Relaxed structures: I-4 Zr3Te(110) on Fm-3m Rb2O(110)

3 cells of Zr3Te(110) on 4 of Rb2O(110), with [1-11] along [1-1-2]; the film is strained by −3.1% and −3.6% in the plane and +3.1% along its normal. The learned potential PET-MAD placed the film on the substrate, for up to three pairs of terminations. DFT then relaxed up to 6 Å on each side of the interface, with the rest of the substrate held and the rest of the film rigid, and the same atoms of each slab alone.

The interface (32 O, 64 Rb, 24 Te and 72 Zr atoms), relaxed in r2SCAN+rVV10:
192
Lattice="4.7417 6.7058 0 -14.2251 6.7058 0 0 0 48" pbc="T T F"
Rb 0.004 1.752 6.705
Rb -9.487 4.96 6.706
Rb -4.745 4.96 6.706
Rb -0.004 4.96 6.706
Rb -9.479 8.458 6.705
Rb -4.737 8.457 6.705
Rb 0.004 8.458 6.705
Rb -9.487 11.666 6.706
O -2.38 3.351 7.07
O 2.362 3.351 7.07
O -7.121 10.057 7.07
O -2.38 10.057 7.07
O -9.489 6.706 9.018
O -4.747 6.706 9.018
O -0.006 6.706 9.018
O 4.736 6.706 9.018
Rb -2.371 1.66 9.206
Rb -7.115 5.045 9.201
Rb -2.374 5.045 9.201
Rb 2.368 5.045 9.201
Rb -11.854 8.366 9.206
Rb -7.112 8.366 9.206
Rb -2.371 8.366 9.206
Rb -7.115 11.751 9.201
Rb 0 1.676 11.58
O -7.113 3.353 11.58
O -2.371 3.353 11.58
O 2.371 3.353 11.58
Rb -9.483 5.029 11.58
Rb -4.742 5.029 11.58
Rb 0 5.029 11.58
Rb -9.483 8.382 11.58
Rb -4.742 8.382 11.58
Rb 0 8.382 11.58
O -7.113 10.059 11.58
Rb -9.483 11.735 11.58
O 0 0 13.951
Rb -2.371 1.676 13.951
Rb -7.113 5.029 13.951
Rb -2.371 5.029 13.951
Rb 2.371 5.029 13.951
O -9.483 6.706 13.951
O -4.742 6.706 13.951
O 0 6.706 13.951
Rb -11.854 8.382 13.951
Rb -7.113 8.382 13.951
Rb -2.371 8.382 13.951
Rb -7.113 11.735 13.951
Rb 0 1.676 16.322
O -7.113 3.353 16.322
O -2.371 3.353 16.322
O 2.371 3.353 16.322
Rb -9.483 5.029 16.322
Rb -4.742 5.029 16.322
Rb 0 5.029 16.322
Rb -9.483 8.382 16.322
Rb -4.742 8.382 16.322
Rb 0 8.382 16.322
O -7.113 10.059 16.322
Rb -9.483 11.735 16.322
O 0 0 18.692
Rb -2.371 1.676 18.692
Rb -7.113 5.029 18.692
Rb -2.371 5.029 18.692
Rb 2.371 5.029 18.692
O -9.483 6.706 18.692
O -4.742 6.706 18.692
O 0 6.706 18.692
Rb -11.854 8.382 18.692
Rb -7.113 8.382 18.692
Rb -2.371 8.382 18.692
Rb -7.113 11.735 18.692
Rb 0.038 1.72 20.944
O -7.102 3.44 20.914
O 2.377 3.382 20.938
Rb -9.473 11.729 20.947
O -2.241 3.19 21.043
Rb -9.473 5.052 21.03
Rb -4.618 8.497 21.034
Rb -0.107 8.544 21
Rb -4.71 5.036 21.117
Rb 0.2 5.026 21.189
O -7.181 10.216 21.264
Rb -9.759 8.383 21.368
Rb -2.133 4.536 23.467
Rb 2.029 7.822 23.482
Rb -7.114 4.208 23.581
Rb -7.068 8.509 23.57
Rb -11.078 10.695 23.637
Rb -7.301 12.052 23.775
Rb 0.86 1.988 24.235
O 0.553 5.326 24.246
O -10.651 7.758 24.224
O -4.454 3.313 24.269
O 4.173 6.406 24.38
Rb -1.312 7.707 24.385
Zr -4.201 3.784 26.124
Zr -10.342 7.67 26.143
Zr 0.68 5.353 26.196
Zr 3.887 6.269 26.31
Te -6.228 5.851 26.671
Te -9.448 10.338 26.845
Te 1.611 7.963 26.944
Zr -7.336 8.423 26.911
Zr -2.309 9.933 27.049
Zr -3.911 7.335 27.184
Zr -0.748 2.802 27.332
Zr -7.038 11.803 27.332
Te -1.968 5.34 27.468
Te -12.877 7.664 27.599
Te -5.03 9.891 27.603
Zr 2.253 3.671 28.234
Zr -8.756 5.919 28.212
Zr -0.892 7.969 28.409
Zr -2.941 3.144 29.458
Zr 2.206 6.561 29.536
Zr -6.083 7.597 29.499
Zr -8.888 8.793 29.523
Zr -9.255 12.087 29.471
Zr -5.717 4.304 29.569
Zr -0.222 4.837 29.907
Zr -3.198 6.282 30.049
Zr -11.242 7.037 29.961
Zr -3.343 9.286 29.999
Zr -0.045 1.844 30.065
Zr -6.364 10.76 30.066
Zr 2.52 3.867 31.235
Zr -8.522 6.087 31.276
Zr -0.616 8.315 31.29
Te -2.474 1.541 31.874
Te -5.635 6.011 31.874
Te -8.796 10.482 31.874
Te -1.535 5.879 32.41
Te -12.599 8.114 32.41
Te -4.697 10.349 32.41
Zr -3.721 4.008 32.641
Zr 4.182 6.243 32.641
Zr -6.882 8.479 32.641
Zr -0.473 3.265 32.959
Zr -11.537 5.501 32.959
Zr -3.634 7.736 32.959
Zr -6.719 3.66 33.144
Zr 1.183 5.895 33.144
Zr -9.88 8.13 33.144
Zr 2.336 3.394 34.68
Zr -8.728 5.63 34.68
Zr -0.825 7.865 34.68
Zr -2.544 1.838 34.854
Zr -5.705 6.309 34.854
Zr -8.867 10.779 34.854
Zr -2.141 5.169 35.185
Zr -13.205 7.404 35.185
Zr -5.302 9.639 35.185
Te -4.635 3.732 35.406
Te 3.268 5.967 35.406
Te -7.796 8.202 35.406
Te -0.249 3.152 35.949
Te -11.313 5.387 35.949
Te -3.41 7.622 35.949
Zr -7.233 3.67 36.558
Zr 0.67 5.905 36.558
Zr -10.394 8.14 36.558
Zr -1.296 0.986 37.73
Zr -4.457 5.456 37.73
Zr -7.618 9.927 37.73
Zr -4.098 2.097 37.855
Zr -7.259 6.568 37.855
Zr -10.421 11.039 37.855
Zr -1.602 4.149 38.304
Zr -12.666 6.384 38.304
Zr -4.763 8.619 38.304
Zr 1.391 2.744 38.36
Zr -9.672 4.98 38.36
Zr -1.77 7.215 38.36
Zr -6.975 3.82 39.509
Zr 0.928 6.055 39.509
Zr -10.136 8.29 39.509
Te -4.122 3.908 40.196
Te 3.78 6.144 40.196
Te -7.284 8.379 40.196
Zr -2.022 2.037 40.447
Zr -5.183 6.507 40.447
Zr -8.344 10.978 40.447
Zr -1.963 5.561 40.973
Zr -13.027 7.797 40.973
Zr -5.124 10.032 40.973
Zr -8.034 5.845 41.226
Zr -0.131 8.08 41.226
Zr -11.195 10.315 41.226
Te 0.163 3.744 41.314
Te -10.901 5.98 41.314
Te -2.998 8.215 41.314

The strained slab of I-4 Zr3Te(110) alone (24 Te and 72 Zr atoms), relaxed in r2SCAN+rVV10:
96
Lattice="4.7417 6.7058 0 -14.2251 6.7058 0 0 0 28" pbc="T T F"
Te -3.071 1.456 6.696
Te -6.234 5.922 6.672
Te -9.391 10.396 6.707
Zr 0.857 5.41 6.813
Zr -10.205 7.642 6.808
Zr -2.299 9.878 6.82
Zr -4.133 4.024 7.03
Zr 3.771 6.26 7.032
Zr -7.293 8.49 7.033
Zr -0.722 2.929 7.504
Zr -3.892 7.393 7.503
Zr -7.04 11.872 7.503
Te -1.815 5.529 7.737
Te -12.876 7.766 7.736
Te -4.974 9.998 7.736
Zr 2.424 3.699 8.488
Zr -8.635 5.936 8.482
Zr -0.736 8.168 8.489
Zr -2.846 3.205 9.689
Zr -5.653 4.343 9.676
Zr 2.248 6.579 9.676
Zr -6.008 7.681 9.693
Zr -8.816 8.812 9.679
Zr -9.167 12.144 9.688
Zr -0.121 4.879 10.099
Zr -11.184 7.115 10.099
Zr -3.28 9.35 10.099
Zr 0.016 1.861 10.24
Zr -3.146 6.332 10.241
Zr -6.307 10.803 10.239
Zr 2.588 3.901 11.465
Zr -8.475 6.135 11.463
Zr -0.572 8.371 11.464
Te -2.415 1.575 12.047
Te -5.576 6.046 12.047
Te -8.737 10.517 12.047
Te -1.476 5.913 12.583
Te -12.54 8.149 12.583
Te -4.637 10.384 12.583
Zr -3.661 4.042 12.814
Zr 4.241 6.278 12.814
Zr -6.822 8.513 12.814
Zr -0.414 3.3 13.132
Zr -11.478 5.535 13.132
Zr -3.575 7.77 13.132
Zr -6.66 3.694 13.317
Zr 1.243 5.93 13.317
Zr -9.821 8.165 13.317
Zr 2.396 3.429 14.853
Zr -8.668 5.664 14.853
Zr -0.765 7.899 14.853
Zr -2.485 1.873 15.027
Zr -5.646 6.343 15.027
Zr -8.807 10.814 15.027
Zr -2.082 5.203 15.359
Zr -13.146 7.438 15.359
Zr -5.243 9.674 15.359
Te -4.576 3.766 15.58
Te 3.327 6.001 15.58
Te -7.737 8.236 15.58
Te -0.189 3.186 16.123
Te -11.253 5.422 16.123
Te -3.351 7.657 16.123
Zr -7.173 3.704 16.732
Zr 0.73 5.94 16.732
Zr -10.334 8.175 16.732
Zr -1.237 1.02 17.903
Zr -4.398 5.49 17.903
Zr -7.559 9.961 17.903
Zr -4.039 2.132 18.029
Zr -7.2 6.602 18.029
Zr -10.361 11.073 18.029
Zr 1.451 2.779 18.533
Zr -1.542 4.183 18.477
Zr -9.613 5.014 18.533
Zr -12.606 6.418 18.477
Zr -1.71 7.249 18.533
Zr -4.704 8.654 18.477
Zr -6.915 3.854 19.683
Zr 0.988 6.09 19.683
Zr -10.076 8.325 19.683
Te -4.063 3.943 20.369
Te 3.84 6.178 20.369
Te -7.224 8.413 20.369
Zr -1.963 2.071 20.621
Zr -5.124 6.542 20.621
Zr -8.285 11.012 20.621
Zr -1.904 5.596 21.146
Zr -12.967 7.831 21.146
Zr -5.065 10.066 21.146
Zr -7.975 5.879 21.4
Zr -0.072 8.114 21.4
Zr -11.136 10.35 21.4
Te 0.223 3.779 21.487
Te -10.841 6.014 21.487
Te -2.939 8.249 21.487

The interface (32 O, 64 Rb, 24 Te and 72 Zr atoms), relaxed in r2SCAN+rVV10:
192
Lattice="4.7417 6.7058 0 -14.2251 6.7058 0 0 0 50.4" pbc="T T F"
Rb 0.004 1.752 7.456
Rb -9.487 4.96 7.457
Rb -4.745 4.96 7.457
Rb -0.004 4.96 7.457
Rb -9.479 8.458 7.456
Rb -4.737 8.457 7.456
Rb 0.004 8.458 7.456
Rb -9.487 11.666 7.457
O -2.38 3.351 7.82
O 2.362 3.351 7.82
O -7.121 10.057 7.82
O -2.38 10.057 7.82
O -9.489 6.706 9.769
O -4.747 6.706 9.769
O -0.006 6.706 9.769
O 4.736 6.706 9.769
Rb -2.371 1.66 9.956
Rb -7.115 5.045 9.952
Rb -2.374 5.045 9.952
Rb 2.368 5.045 9.952
Rb -11.854 8.366 9.956
Rb -7.112 8.366 9.956
Rb -2.371 8.366 9.956
Rb -7.115 11.751 9.952
Rb 0 1.676 12.33
O -7.113 3.353 12.33
O -2.371 3.353 12.33
O 2.371 3.353 12.33
Rb -9.483 5.029 12.33
Rb -4.742 5.029 12.33
Rb 0 5.029 12.33
Rb -9.483 8.382 12.33
Rb -4.742 8.382 12.33
Rb 0 8.382 12.33
O -7.113 10.059 12.33
Rb -9.483 11.735 12.33
O 0 0 14.701
Rb -2.371 1.676 14.701
Rb -7.113 5.029 14.701
Rb -2.371 5.029 14.701
Rb 2.371 5.029 14.701
O -9.483 6.706 14.701
O -4.742 6.706 14.701
O 0 6.706 14.701
Rb -11.854 8.382 14.701
Rb -7.113 8.382 14.701
Rb -2.371 8.382 14.701
Rb -7.113 11.735 14.701
Rb 0 1.676 17.072
O -7.113 3.353 17.072
O -2.371 3.353 17.072
O 2.371 3.353 17.072
Rb -9.483 5.029 17.072
Rb -4.742 5.029 17.072
Rb 0 5.029 17.072
Rb -9.483 8.382 17.072
Rb -4.742 8.382 17.072
Rb 0 8.382 17.072
O -7.113 10.059 17.072
Rb -9.483 11.735 17.072
O 0 0 19.443
Rb -2.371 1.676 19.443
Rb -7.113 5.029 19.443
Rb -2.371 5.029 19.443
Rb 2.371 5.029 19.443
O -9.483 6.706 19.443
O -4.742 6.706 19.443
O 0 6.706 19.443
Rb -11.854 8.382 19.443
Rb -7.113 8.382 19.443
Rb -2.371 8.382 19.443
Rb -7.113 11.735 19.443
Rb 0.012 1.684 21.637
Rb -9.427 11.718 21.629
Rb -4.649 5.021 21.687
Rb -4.713 8.404 21.734
Rb -0.077 8.456 21.741
O -7.077 3.384 21.845
O 2.324 3.433 21.761
O -2.45 3.234 21.912
Rb -9.517 5.014 21.853
O -6.989 10.148 21.917
Rb 0.031 4.93 22.091
Rb -9.726 8.539 22.357
O 4.502 6.694 23.671
O -4.582 6.65 23.82
Rb -6.81 5.285 24.119
Rb 2.223 7.865 24.088
Rb 3.095 4.497 24.375
Rb -2.357 7.946 24.395
Rb -7.483 12.257 24.541
Rb -2.821 4.612 24.596
Rb -6.178 8.742 24.712
Rb 0.752 2.188 24.806
O 0.243 5.789 24.894
O -10.773 8.075 24.969
Zr 0.411 5.862 26.782
Zr -10.365 8.143 26.793
Zr -7.356 3.672 27.183
Zr -4.936 5.594 27.938
Zr -1.704 1.279 28.091
Zr -7.981 10.219 28.107
Zr -4.587 2.356 28.193
Zr -10.818 11.233 28.242
Zr -7.627 6.717 28.257
Zr -10.009 5.155 28.515
Zr -2.171 7.401 28.537
Zr 1.044 2.923 28.551
Zr -1.967 4.358 28.61
Zr -13.016 6.59 28.62
Zr -5.074 8.845 28.615
Zr 0.591 6.389 29.759
Zr -10.445 8.595 29.797
Zr -7.289 4.142 29.92
Te -4.385 4.118 30.419
Te 3.493 6.335 30.422
Te -7.555 8.566 30.427
Te -0.277 3.945 30.977
Te -11.34 6.157 30.979
Te -3.44 8.391 31.006
Zr -2.499 2.102 31.165
Zr -5.646 6.576 31.17
Zr -8.829 11.043 31.175
Zr 0.801 1.304 31.504
Zr -5.524 10.248 31.527
Zr -2.345 5.777 31.552
Zr 2.436 3.944 31.701
Zr -8.632 6.2 31.722
Zr -0.72 8.419 31.711
Zr -7.442 3.653 33.23
Zr 0.461 5.889 33.23
Zr -10.603 8.124 33.23
Zr -4.42 4.333 33.404
Zr 3.483 6.568 33.404
Zr -7.581 8.803 33.404
Zr -0.855 3.192 33.736
Zr -4.017 7.663 33.736
Zr -7.178 12.134 33.736
Te -3.35 1.755 33.957
Te -6.511 6.226 33.957
Te -9.672 10.696 33.957
Te -2.124 5.646 34.5
Te -13.188 7.881 34.5
Te -5.285 10.117 34.5
Zr 1.956 3.929 35.109
Zr -9.108 6.164 35.109
Zr -1.205 8.399 35.109
Zr -3.159 3.438 36.35
Zr -5.971 4.548 36.409
Zr 1.932 6.784 36.409
Zr -6.32 7.909 36.35
Zr -9.132 9.019 36.409
Zr -9.481 12.38 36.35
Zr -0.443 5.101 36.783
Zr -11.507 7.336 36.783
Zr -3.604 9.571 36.783
Zr -0.338 2.09 36.872
Zr -3.499 6.561 36.872
Zr -6.66 11.031 36.872
Zr 2.264 4.105 38.076
Zr -8.8 6.34 38.076
Zr -0.898 8.575 38.076
Te -2.739 1.823 38.686
Te -5.9 6.293 38.686
Te -9.061 10.764 38.686
Te -1.83 6.139 39.227
Te -12.894 8.374 39.227
Te -4.991 10.609 39.227
Zr -4.026 4.273 39.549
Zr 3.877 6.508 39.549
Zr -7.187 8.744 39.549
Zr -0.745 3.514 39.87
Zr -11.809 5.749 39.87
Zr -3.906 7.984 39.87
Zr -7.015 3.953 39.975
Zr 0.888 6.189 39.975
Zr -10.176 8.424 39.975
Zr 1.94 3.754 41.268
Zr -9.124 5.989 41.268
Zr -1.221 8.225 41.268
Zr -2.77 2.05 41.59
Zr -5.931 6.521 41.59
Zr -9.092 10.991 41.59
Zr -2.312 5.29 41.934
Zr -13.376 7.525 41.934
Zr -5.473 9.76 41.934
Te -4.923 3.921 42.436
Te 2.98 6.157 42.436
Te -8.084 8.392 42.436
Te -0.431 3.268 42.956
Te -11.495 5.503 42.956
Te -3.592 7.739 42.956

The strained slab of I-4 Zr3Te(110) alone (24 Te and 72 Zr atoms), relaxed in r2SCAN+rVV10:
96
Lattice="4.7417 6.7058 0 -14.2251 6.7058 0 0 0 30.24" pbc="T T F"
Zr -7.359 3.622 7.175
Zr 0.544 5.857 7.175
Zr -10.52 8.093 7.174
Zr -1.781 1.129 8.068
Zr -4.943 5.599 8.068
Zr -8.103 10.07 8.068
Zr -4.589 2.263 8.344
Zr -7.751 6.734 8.343
Zr -10.911 11.203 8.344
Zr 1.004 2.884 8.639
Zr -10.059 5.119 8.639
Zr -2.157 7.355 8.639
Zr -1.92 4.345 8.723
Zr -12.984 6.58 8.723
Zr -5.082 8.815 8.723
Zr -7.297 4.122 9.966
Zr 0.606 6.358 9.966
Zr -10.458 8.593 9.966
Te -4.389 4.096 10.51
Te 3.514 6.332 10.51
Te -7.55 8.567 10.51
Te -0.275 3.901 11.103
Te -11.339 6.136 11.103
Te -3.436 8.372 11.103
Zr -2.496 2.088 11.258
Zr -5.657 6.559 11.258
Zr -8.818 11.029 11.258
Zr 0.809 1.281 11.645
Zr -2.352 5.752 11.645
Zr -5.514 10.222 11.645
Zr 2.437 3.945 11.813
Zr -8.627 6.18 11.812
Zr -0.724 8.415 11.812
Zr -7.455 3.643 13.337
Zr 0.448 5.879 13.337
Zr -10.616 8.114 13.337
Zr -4.432 4.322 13.511
Zr 3.47 6.558 13.511
Zr -7.594 8.793 13.511
Zr -0.868 3.182 13.842
Zr -4.029 7.653 13.842
Zr -7.19 12.123 13.842
Te -3.362 1.745 14.063
Te -6.523 6.216 14.063
Te -9.684 10.686 14.063
Te -2.137 5.636 14.606
Te -13.201 7.872 14.606
Te -5.298 10.107 14.606
Zr 1.943 3.919 15.215
Zr -9.121 6.154 15.215
Zr -1.218 8.389 15.215
Zr -3.171 3.429 16.456
Zr -5.983 4.538 16.515
Zr 1.919 6.774 16.515
Zr -6.333 7.899 16.456
Zr -9.145 9.009 16.515
Zr -9.494 12.37 16.456
Zr -0.455 5.091 16.889
Zr -11.519 7.326 16.889
Zr -3.617 9.561 16.889
Zr -0.35 2.08 16.979
Zr -3.512 6.551 16.979
Zr -6.673 11.021 16.979
Zr 2.251 4.095 18.182
Zr -8.813 6.33 18.182
Zr -0.91 8.566 18.182
Te -2.752 1.813 18.792
Te -5.913 6.283 18.792
Te -9.074 10.754 18.792
Te -1.842 6.128 19.333
Te -12.906 8.364 19.333
Te -5.003 10.599 19.333
Zr -4.038 4.263 19.656
Zr 3.865 6.498 19.656
Zr -7.199 8.734 19.656
Zr -0.757 3.504 19.976
Zr -11.821 5.739 19.976
Zr -3.919 7.974 19.976
Zr -7.028 3.943 20.082
Zr 0.875 6.179 20.082
Zr -10.189 8.414 20.082
Zr 1.927 3.744 21.374
Zr -9.137 5.979 21.374
Zr -1.234 8.215 21.374
Zr -2.782 2.04 21.696
Zr -5.943 6.511 21.696
Zr -9.105 10.981 21.696
Zr -2.324 5.28 22.04
Zr -13.388 7.515 22.04
Zr -5.485 9.75 22.04
Te -4.936 3.911 22.542
Te 2.967 6.147 22.542
Te -8.097 8.382 22.542
Te -0.444 3.258 23.062
Te -11.508 5.493 23.062
Te -3.605 7.729 23.062

The interface (32 O, 64 Rb, 24 Te and 72 Zr atoms), relaxed in r2SCAN+rVV10:
192
Lattice="4.7417 6.7058 0 -14.2251 6.7058 0 0 0 50.4" pbc="T T F"
Rb 0.004 1.752 7.534
Rb -9.487 4.96 7.535
Rb -4.745 4.96 7.535
Rb -0.004 4.96 7.535
Rb -9.479 8.458 7.534
Rb -4.737 8.457 7.534
Rb 0.004 8.458 7.534
Rb -9.487 11.666 7.535
O -2.38 3.351 7.898
O 2.362 3.351 7.898
O -7.121 10.057 7.898
O -2.38 10.057 7.898
O -9.489 6.706 9.847
O -4.747 6.706 9.847
O -0.006 6.706 9.847
O 4.736 6.706 9.847
Rb -2.371 1.66 10.034
Rb -7.115 5.045 10.03
Rb -2.374 5.045 10.03
Rb 2.368 5.045 10.03
Rb -11.854 8.366 10.034
Rb -7.112 8.366 10.034
Rb -2.371 8.366 10.034
Rb -7.115 11.751 10.03
Rb 0 1.676 12.409
O -7.113 3.353 12.409
O -2.371 3.353 12.409
O 2.371 3.353 12.409
Rb -9.483 5.029 12.409
Rb -4.742 5.029 12.409
Rb 0 5.029 12.409
Rb -9.483 8.382 12.409
Rb -4.742 8.382 12.409
Rb 0 8.382 12.409
O -7.113 10.059 12.409
Rb -9.483 11.735 12.409
O 0 0 14.779
Rb -2.371 1.676 14.779
Rb -7.113 5.029 14.779
Rb -2.371 5.029 14.779
Rb 2.371 5.029 14.779
O -9.483 6.706 14.779
O -4.742 6.706 14.779
O 0 6.706 14.779
Rb -11.854 8.382 14.779
Rb -7.113 8.382 14.779
Rb -2.371 8.382 14.779
Rb -7.113 11.735 14.779
Rb 0 1.676 17.15
O -7.113 3.353 17.15
O -2.371 3.353 17.15
O 2.371 3.353 17.15
Rb -9.483 5.029 17.15
Rb -4.742 5.029 17.15
Rb 0 5.029 17.15
Rb -9.483 8.382 17.15
Rb -4.742 8.382 17.15
Rb 0 8.382 17.15
O -7.113 10.059 17.15
Rb -9.483 11.735 17.15
O 0 0 19.521
Rb -2.371 1.676 19.521
Rb -7.113 5.029 19.521
Rb -2.371 5.029 19.521
Rb 2.371 5.029 19.521
O -9.483 6.706 19.521
O -4.742 6.706 19.521
O 0 6.706 19.521
Rb -11.854 8.382 19.521
Rb -7.113 8.382 19.521
Rb -2.371 8.382 19.521
Rb -7.113 11.735 19.521
Rb -9.555 4.98 21.7
Rb -9.451 8.388 21.675
Rb 0.052 5.016 21.822
Rb -0.088 8.402 21.796
O -2.441 10.059 21.826
Rb 0.166 1.738 21.918
O -11.83 10.017 21.914
O -2.28 3.263 21.97
Rb -4.924 4.938 21.978
O -7.175 10.118 22.062
Rb -4.567 8.357 22.153
Rb -9.642 11.638 22.217
O -9.511 6.751 23.738
O -0.034 6.731 23.87
Rb -2.37 1.31 24.096
Rb -2.432 5.222 24.195
Rb -7.207 8.192 24.3
Rb -7.726 4.824 24.354
Rb -6.832 11.91 24.431
O -5.187 6.113 24.47
Rb -10.807 8.881 24.58
Rb 1.33 4.864 25.11
Rb -1.199 8.64 25.197
O 3.902 5.977 25.526
Te -5.363 5.941 26.598
Te -8.536 10.165 27.107
Te -4.572 10.073 27.226
Zr 4.178 6.066 27.372
Te -2.862 1.398 27.487
Te -1.32 5.734 27.527
Te -12.485 7.929 27.53
Zr -3.696 4.099 28.061
Zr -6.722 8.063 28.109
Zr -0.439 3.023 28.334
Zr -11.219 5.363 28.324
Zr -3.466 7.545 28.279
Zr -6.758 3.908 28.727
Zr -9.858 8.131 28.896
Zr 1.128 5.679 28.999
Zr -0.57 8.053 29.468
Zr -11.611 10.073 29.899
Zr -8.575 10.754 30.056
Zr -8.451 5.755 30.189
Zr -5.391 6.377 30.2
Zr -2.3 1.868 30.35
Zr -5.041 9.771 30.263
Zr -1.897 5.307 30.421
Zr -13.024 7.456 30.441
Te 3.566 5.962 30.695
Te -4.407 3.779 30.764
Te -7.484 8.3 30.838
Te 0.02 3.294 31.224
Te -3.1 7.793 31.205
Te -11.117 5.454 31.271
Zr -6.982 3.788 31.968
Zr 0.998 5.97 32.026
Zr -10.125 8.178 31.992
Zr -1.079 1.062 33.13
Zr -4.24 5.533 33.13
Zr -7.401 10.003 33.13
Zr -3.891 2.172 33.189
Zr -7.052 6.642 33.189
Zr -10.213 11.113 33.189
Zr 1.637 2.724 33.562
Zr -9.427 4.96 33.562
Zr -1.524 7.195 33.562
Zr -1.419 4.184 33.652
Zr -12.483 6.42 33.652
Zr -4.58 8.655 33.652
Zr -6.747 3.959 34.874
Zr 1.156 6.194 34.874
Zr -9.908 8.429 34.874
Te -3.85 3.894 35.493
Te 4.053 6.129 35.493
Te -7.011 8.365 35.493
Te 0.25 3.761 36.029
Te -10.814 5.997 36.029
Te -2.912 8.232 36.029
Zr -1.936 1.891 36.26
Zr -5.097 6.361 36.26
Zr -8.258 10.832 36.26
Zr -1.849 5.618 36.578
Zr -12.913 7.854 36.578
Zr -5.01 10.089 36.578
Zr -8.095 6.013 36.763
Zr -0.193 8.248 36.763
Zr -11.257 10.483 36.763
Zr -6.96 3.479 38.246
Zr 0.942 5.715 38.246
Zr -10.122 7.95 38.246
Zr -3.897 4.136 38.451
Zr 4.006 6.372 38.451
Zr -7.058 8.607 38.451
Zr -0.372 3.003 38.832
Zr -3.533 7.474 38.832
Zr -6.694 11.944 38.832
Te -2.837 1.554 38.98
Te -5.998 6.025 38.98
Te -9.159 10.495 38.98
Te -1.627 5.468 39.591
Te -12.691 7.703 39.591
Te -4.788 9.938 39.591
Zr 2.461 3.771 40.104
Zr -8.603 6.006 40.104
Zr -0.701 8.241 40.104
Zr -2.692 3.235 41.411
Zr -5.488 4.447 41.431
Zr 2.415 6.682 41.431
Zr -5.853 7.705 41.411
Zr -8.649 8.918 41.431
Zr -9.014 12.176 41.411
Zr 0.12 4.936 41.821
Zr -10.944 7.171 41.821
Zr -3.041 9.407 41.821
Zr 0.352 2.072 42.03
Zr -2.809 6.542 42.03
Zr -5.97 11.013 42.03
Zr -8.142 6.011 42.917
Zr -0.239 8.246 42.917
Zr -11.303 10.482 42.917

The strained slab of I-4 Zr3Te(110) alone (24 Te and 72 Zr atoms), relaxed in r2SCAN+rVV10:
96
Lattice="4.7417 6.7058 0 -14.2251 6.7058 0 0 0 30.24" pbc="T T F"
Te -2.226 1.212 7.223
Te -5.387 5.683 7.223
Te -8.548 10.153 7.223
Te -1.2 5.281 7.364
Te -12.264 7.516 7.364
Te -4.361 9.752 7.364
Zr -3.527 3.651 8.18
Zr -6.688 8.121 8.18
Zr -9.85 12.592 8.18
Zr 0.109 2.85 8.395
Zr -3.052 7.321 8.395
Zr -6.213 11.791 8.395
Zr -6.712 3.657 8.984
Zr 1.19 5.892 8.984
Zr -9.873 8.127 8.984
Zr -2.235 1.815 10.225
Zr -5.396 6.285 10.225
Zr -8.557 10.756 10.225
Zr -1.844 5.228 10.389
Zr -8.422 5.682 10.352
Zr -12.908 7.463 10.389
Zr -0.52 7.917 10.352
Zr -5.005 9.698 10.389
Zr -11.584 10.152 10.352
Te -4.299 3.776 10.942
Te 3.603 6.011 10.942
Te -7.46 8.246 10.942
Te -0.028 3.194 11.383
Te -11.092 5.429 11.383
Te -3.19 7.664 11.383
Zr -6.942 3.673 12.11
Zr 0.961 5.908 12.11
Zr -10.103 8.143 12.11
Zr -1.085 1.02 13.276
Zr -3.897 2.13 13.335
Zr -4.247 5.49 13.276
Zr -7.059 6.6 13.335
Zr -7.408 9.961 13.276
Zr -10.22 11.071 13.335
Zr 1.631 2.682 13.708
Zr -9.433 4.918 13.708
Zr -1.531 7.153 13.708
Zr -1.426 4.142 13.798
Zr -12.49 6.378 13.798
Zr -4.587 8.613 13.798
Zr -6.754 3.917 15.02
Zr 1.149 6.152 15.02
Zr -9.915 8.387 15.02
Te -3.857 3.852 15.638
Te 4.046 6.087 15.638
Te -7.018 8.322 15.638
Te 0.243 3.719 16.174
Te -10.821 5.955 16.174
Te -2.918 8.19 16.174
Zr -1.942 1.848 16.405
Zr -5.103 6.319 16.405
Zr -8.265 10.79 16.405
Zr -1.856 5.576 16.723
Zr -12.92 7.812 16.723
Zr -5.017 10.047 16.723
Zr -8.102 5.971 16.908
Zr -0.199 8.206 16.908
Zr -11.263 10.441 16.908
Zr -6.967 3.437 18.392
Zr 0.936 5.673 18.392
Zr -10.128 7.908 18.392
Zr -3.904 4.094 18.596
Zr 3.999 6.33 18.596
Zr -7.065 8.565 18.596
Zr -0.378 2.961 18.978
Zr -3.539 7.431 18.978
Zr -6.701 11.902 18.978
Te -2.844 1.512 19.125
Te -6.005 5.983 19.125
Te -9.166 10.453 19.125
Te -1.633 5.426 19.737
Te -12.697 7.661 19.737
Te -4.794 9.896 19.737
Zr 2.454 3.729 20.249
Zr -8.61 5.964 20.249
Zr -0.707 8.199 20.249
Zr -2.698 3.193 21.557
Zr -5.494 4.405 21.576
Zr 2.409 6.64 21.576
Zr -5.86 7.663 21.557
Zr -8.655 8.876 21.576
Zr -9.021 12.134 21.557
Zr 0.114 4.894 21.966
Zr -10.95 7.129 21.966
Zr -3.048 9.365 21.966
Zr 0.346 2.03 22.176
Zr -2.815 6.5 22.176
Zr -5.976 10.971 22.176
Zr -8.148 5.969 23.063
Zr -0.246 8.204 23.063
Zr -11.31 10.44 23.063
